Relaxed structures: Fm-3m TiC(100) on P63/mmc Ta2GaC(0001)

11 cells of TiC(100) on 12 of Ta2GaC(0001), with [01-2] along [11-20]; the film is strained by +1.2% and −4.4% in the plane and +1.0% along its normal. The learned potential PET-MAD placed the film on the substrate, for up to three pairs of terminations. DFT then relaxed up to 6 Å on each side of the interface, with the rest of the substrate held and the rest of the film rigid, and the same atoms of each slab alone.

The interface (90 C, 24 Ga, 48 Ta and 66 Ti atoms), relaxed in r2SCAN+rVV10:
228
Lattice="-9.2897 0 0 3.0966 -10.7269 0 0 0 38.4" pbc="T T F"
Ga -6.191 -8.939 6.892
Ga -3.094 -8.939 6.892
Ga 0.002 -8.939 6.892
Ga -4.643 -6.258 6.892
Ga -1.546 -6.258 6.892
Ga 1.55 -6.258 6.892
Ga -6.191 -3.576 6.892
Ga -3.094 -3.576 6.892
Ga 0.002 -3.576 6.892
Ga -7.739 -0.894 6.892
Ga -4.643 -0.894 6.892
Ga -1.546 -0.894 6.892
Ta -4.644 -9.828 9.017
Ta -1.547 -9.828 9.017
Ta 1.55 -9.828 9.017
Ta -6.192 -7.147 9.017
Ta -3.095 -7.147 9.017
Ta 0.001 -7.147 9.017
Ta -7.74 -4.465 9.017
Ta -4.644 -4.465 9.017
Ta -1.547 -4.465 9.017
Ta -6.192 -1.783 9.017
Ta -3.095 -1.783 9.017
Ta 0.001 -1.783 9.017
C -6.191 -10.723 10.253
C -3.095 -10.723 10.253
C 0.002 -10.723 10.253
C -4.643 -8.042 10.253
C -1.546 -8.042 10.253
C 1.55 -8.042 10.253
C -6.191 -5.36 10.253
C -3.095 -5.36 10.253
C 0.002 -5.36 10.253
C -7.739 -2.678 10.253
C -4.643 -2.678 10.253
C -1.546 -2.678 10.253
Ta -6.193 -8.935 11.511
Ta -3.097 -8.935 11.511
Ta 0 -8.935 11.511
Ta -4.645 -6.253 11.511
Ta -1.548 -6.253 11.511
Ta 1.548 -6.253 11.511
Ta -6.193 -3.571 11.511
Ta -3.097 -3.571 11.511
Ta 0 -3.571 11.511
Ta -7.741 -0.89 11.511
Ta -4.645 -0.89 11.511
Ta -1.548 -0.89 11.511
Ga -4.645 -9.833 13.664
Ga -1.548 -9.833 13.664
Ga 1.548 -9.833 13.664
Ga -6.193 -7.151 13.664
Ga -3.097 -7.151 13.664
Ga 0 -7.151 13.664
Ga -7.741 -4.47 13.664
Ga -4.645 -4.47 13.664
Ga -1.548 -4.47 13.664
Ga -6.193 -1.788 13.664
Ga -3.097 -1.788 13.664
Ga 0 -1.788 13.664
Ta -6.211 -8.935 15.816
Ta -3.12 -8.938 15.825
Ta -0.045 -8.94 15.799
Ta -4.633 -6.253 15.777
Ta -1.526 -6.243 15.815
Ta 1.539 -6.237 15.804
Ta -6.178 -3.568 15.833
Ta -3.067 -3.554 15.798
Ta -4.684 -0.891 15.831
Ta -1.557 -0.883 15.829
Ta 0.018 -3.559 15.859
Ta -7.761 -0.887 15.856
C -0.086 -10.71 17.03
C -1.572 -8.094 17.042
C 1.507 -8.037 16.954
C -6.157 -5.367 17.032
C -3.006 -5.332 17.002
C -4.653 -2.673 17.047
C 3.052 -10.688 17.067
C -4.653 -8.004 17.054
C 0.021 -5.372 17.073
C -7.747 -2.691 17.09
C -1.517 -2.643 17.061
C -6.256 -0.014 17.099
Ta -6.235 -7.133 18.233
Ta -3.052 -7.071 18.245
Ta -4.469 -4.507 18.236
Ta -4.713 -9.751 18.299
Ta 1.39 -9.773 18.255
Ta -0.039 -7.242 18.268
Ta -7.669 -4.538 18.288
Ta -3.1 -1.794 18.267
Ta -1.681 -9.923 18.373
Ta -1.44 -4.346 18.381
Ta -6.218 -1.875 18.379
Ta 0.045 -1.682 18.37
C -4.532 -6.239 19.759
C -3.37 -3.397 19.811
C 1.473 -8.077 19.893
C -2.643 -0.304 20.046
C -1.52 -7.166 20.179
C -5.125 -9.189 20.546
C -7.194 -5.147 20.541
C -2.248 -10.069 20.595
C -0.797 -4.279 20.615
C -6.27 -2.237 20.584
C 0.129 -1.374 20.598
Ti 2.377 -10.168 20.714
Ti -0.42 -9.048 20.697
Ti -3.303 -8.28 20.689
Ti 0.284 -6.084 20.713
Ti -2.612 -5.309 20.694
Ti -5.434 -4.161 20.69
Ti -1.689 -2.351 20.734
Ti -4.471 -1.218 20.718
Ti -8.2 -3.239 20.751
Ti -7.266 -0.383 20.752
Ti -6.137 -7.177 20.858
Ti -2.335 -10.087 22.828
C 2.279 -10.091 22.789
C -0.493 -9.101 22.792
C -3.342 -8.13 22.778
C -6.168 -7.17 22.849
C 0.299 -6.201 22.781
C -2.551 -5.236 22.796
C -5.315 -4.25 22.783
Ti -0.714 -4.25 22.834
C -8.153 -3.263 22.82
Ti -6.302 -2.284 22.84
C -1.697 -2.3 22.803
C -4.447 -1.313 22.8
Ti 0.162 -1.331 22.849
C -7.281 -0.349 22.823
Ti -5.161 -9.137 22.859
Ti -1.523 -7.171 22.89
Ti -7.164 -5.201 22.852
Ti -2.633 -0.342 22.93
Ti 1.297 -8.145 22.972
Ti -4.34 -6.189 22.987
Ti -3.512 -3.27 22.963
C -2.359 -10.092 24.998
Ti 2.293 -10.105 25.04
C -5.177 -9.124 24.997
Ti -0.546 -9.121 25.037
Ti -3.345 -8.165 25.031
C 1.295 -8.142 25.003
C -1.522 -7.169 24.985
C -4.339 -6.195 25.008
Ti 0.304 -6.175 25.03
C -7.159 -5.213 24.997
Ti -2.496 -5.22 25.046
Ti -5.343 -4.232 25.042
C -0.684 -4.245 24.998
Ti -8.142 -3.266 25.006
C -3.496 -3.268 24.996
C -6.306 -2.289 24.999
Ti -1.652 -2.295 25.037
Ti -4.491 -1.306 25.029
C 0.163 -1.319 25.001
Ti -7.288 -0.346 25.005
C -2.645 -0.34 24.994
Ti -6.166 -7.168 25.06
Ti -2.368 -10.092 27.184
C 2.279 -10.095 27.196
Ti -5.183 -9.117 27.184
C -0.536 -9.12 27.196
C -3.351 -8.145 27.196
Ti 1.292 -8.142 27.184
C -6.166 -7.17 27.196
Ti -1.523 -7.167 27.184
Ti -4.338 -6.191 27.184
C 0.308 -6.195 27.196
Ti -7.153 -5.216 27.184
C -2.507 -5.22 27.196
C -5.322 -4.245 27.196
Ti -0.678 -4.241 27.184
C -8.137 -3.269 27.196
Ti -3.494 -3.266 27.184
Ti -6.309 -2.291 27.184
C -1.662 -2.294 27.196
C -4.477 -1.319 27.196
Ti 0.166 -1.315 27.184
C -7.292 -0.344 27.196
Ti -2.649 -0.34 27.184
Ti 2.278 -10.092 29.345
Ti -0.537 -9.117 29.345
Ti -3.352 -8.142 29.345
Ti -6.167 -7.167 29.345
Ti 0.308 -6.192 29.345
Ti -2.507 -5.216 29.345
Ti -5.322 -4.241 29.345
Ti -8.137 -3.266 29.345
Ti -1.663 -2.291 29.345
Ti -4.478 -1.316 29.345
Ti -7.293 -0.341 29.345
C -2.368 -10.094 29.366
C -5.183 -9.119 29.366
C 1.292 -8.144 29.366
C -1.523 -7.169 29.366
C -4.338 -6.194 29.366
C -7.153 -5.218 29.366
C -0.679 -4.243 29.366
C -3.494 -3.268 29.366
C -6.309 -2.293 29.366
C 0.166 -1.318 29.366
C -2.649 -0.343 29.366
Ti -2.368 -10.092 31.456
Ti -5.183 -9.117 31.456
Ti 1.292 -8.142 31.456
Ti -1.523 -7.167 31.456
Ti -4.338 -6.192 31.456
Ti -7.153 -5.217 31.456
Ti -0.678 -4.241 31.456
Ti -3.494 -3.266 31.456
Ti -6.309 -2.291 31.456
Ti 0.166 -1.316 31.456
Ti -2.649 -0.341 31.456
C 2.278 -10.093 31.563
C -0.537 -9.118 31.563
C -3.352 -8.143 31.563
C -6.167 -7.168 31.563
C 0.308 -6.192 31.563
C -2.508 -5.217 31.563
C -5.323 -4.242 31.563
C -8.138 -3.267 31.563
C -1.663 -2.292 31.563
C -4.478 -1.317 31.563
C -7.293 -0.342 31.563

The strained slab of Fm-3m TiC(100) alone (66 C and 66 Ti atoms), relaxed in r2SCAN+rVV10:
132
Lattice="-9.2897 0 0 3.0966 -10.7269 0 0 0 24" pbc="T T F"
C -2.377 -10.092 6.523
C -5.192 -9.117 6.523
C 1.282 -8.142 6.523
C -1.533 -7.167 6.523
C -4.348 -6.191 6.523
C -7.163 -5.216 6.523
C -0.688 -4.241 6.523
C -3.503 -3.266 6.523
C -6.319 -2.291 6.523
C 0.157 -1.315 6.523
C -2.659 -0.34 6.523
Ti 2.268 -10.092 6.632
Ti -0.547 -9.117 6.632
Ti -3.363 -8.142 6.632
Ti -6.178 -7.166 6.632
Ti 0.297 -6.191 6.632
Ti -2.518 -5.216 6.632
Ti -5.333 -4.241 6.632
Ti -8.148 -3.266 6.632
Ti -1.673 -2.291 6.632
Ti -4.489 -1.315 6.632
Ti -7.304 -0.34 6.632
C 2.268 -10.092 8.722
C -0.547 -9.117 8.722
C -3.362 -8.142 8.722
C -6.177 -7.167 8.722
C 0.297 -6.191 8.722
C -2.518 -5.216 8.722
C -5.333 -4.241 8.722
C -8.148 -3.266 8.722
C -1.673 -2.291 8.722
C -4.488 -1.316 8.722
C -7.303 -0.341 8.722
Ti -2.377 -10.092 8.761
Ti -5.192 -9.117 8.761
Ti 1.283 -8.142 8.761
Ti -1.533 -7.167 8.761
Ti -4.348 -6.191 8.761
Ti -7.163 -5.216 8.761
Ti -0.688 -4.241 8.761
Ti -3.503 -3.266 8.761
Ti -6.318 -2.291 8.761
Ti 0.157 -1.316 8.761
Ti -2.659 -0.34 8.761
C -2.377 -10.092 10.9
Ti 2.268 -10.093 10.919
C -5.192 -9.117 10.9
Ti -0.547 -9.117 10.919
Ti -3.362 -8.142 10.919
C 1.283 -8.142 10.9
Ti -6.177 -7.167 10.919
C -1.532 -7.167 10.9
C -4.347 -6.192 10.9
Ti 0.298 -6.192 10.919
C -7.162 -5.217 10.9
Ti -2.518 -5.217 10.919
Ti -5.332 -4.242 10.919
C -0.688 -4.242 10.9
Ti -8.148 -3.266 10.919
C -3.503 -3.266 10.9
C -6.318 -2.291 10.9
Ti -1.673 -2.291 10.919
Ti -4.488 -1.316 10.919
C 0.157 -1.316 10.9
Ti -7.303 -0.341 10.919
C -2.658 -0.341 10.9
Ti -2.377 -10.091 13.084
C 2.269 -10.095 13.096
Ti -5.192 -9.116 13.084
C -0.546 -9.12 13.096
C -3.361 -8.145 13.096
Ti 1.283 -8.141 13.084
C -6.176 -7.169 13.096
Ti -1.532 -7.166 13.084
Ti -4.348 -6.191 13.084
C 0.299 -6.194 13.096
Ti -7.163 -5.215 13.084
C -2.516 -5.219 13.096
C -5.331 -4.244 13.096
Ti -0.688 -4.24 13.084
C -8.146 -3.269 13.096
Ti -3.503 -3.265 13.084
Ti -6.318 -2.29 13.084
C -1.672 -2.294 13.096
C -4.487 -1.318 13.096
Ti 0.157 -1.315 13.084
C -7.302 -0.343 13.096
Ti -2.658 -0.34 13.084
Ti 2.269 -10.092 15.245
Ti -0.546 -9.117 15.245
Ti -3.361 -8.141 15.245
Ti -6.176 -7.166 15.245
Ti 0.298 -6.191 15.245
Ti -2.517 -5.216 15.245
Ti -5.332 -4.241 15.245
Ti -8.147 -3.266 15.245
Ti -1.672 -2.29 15.245
Ti -4.487 -1.315 15.245
Ti -7.303 -0.34 15.245
C -2.377 -10.094 15.266
C -5.192 -9.118 15.266
C 1.282 -8.143 15.266
C -1.533 -7.168 15.266
C -4.348 -6.193 15.266
C -7.163 -5.218 15.266
C -0.688 -4.243 15.266
C -3.503 -3.268 15.266
C -6.318 -2.292 15.266
C 0.156 -1.317 15.266
C -2.659 -0.342 15.266
Ti -2.377 -10.092 17.356
Ti -5.192 -9.117 17.356
Ti 1.283 -8.142 17.356
Ti -1.532 -7.166 17.356
Ti -4.348 -6.191 17.356
Ti -7.163 -5.216 17.356
Ti -0.688 -4.241 17.356
Ti -3.503 -3.266 17.356
Ti -6.318 -2.291 17.356
Ti 0.157 -1.315 17.356
Ti -2.659 -0.34 17.356
C 2.269 -10.093 17.463
C -0.546 -9.117 17.463
C -3.361 -8.142 17.463
C -6.177 -7.167 17.463
C 0.298 -6.192 17.463
C -2.517 -5.217 17.463
C -5.332 -4.242 17.463
C -8.147 -3.266 17.463
C -1.673 -2.291 17.463
C -4.488 -1.316 17.463
C -7.303 -0.341 17.463
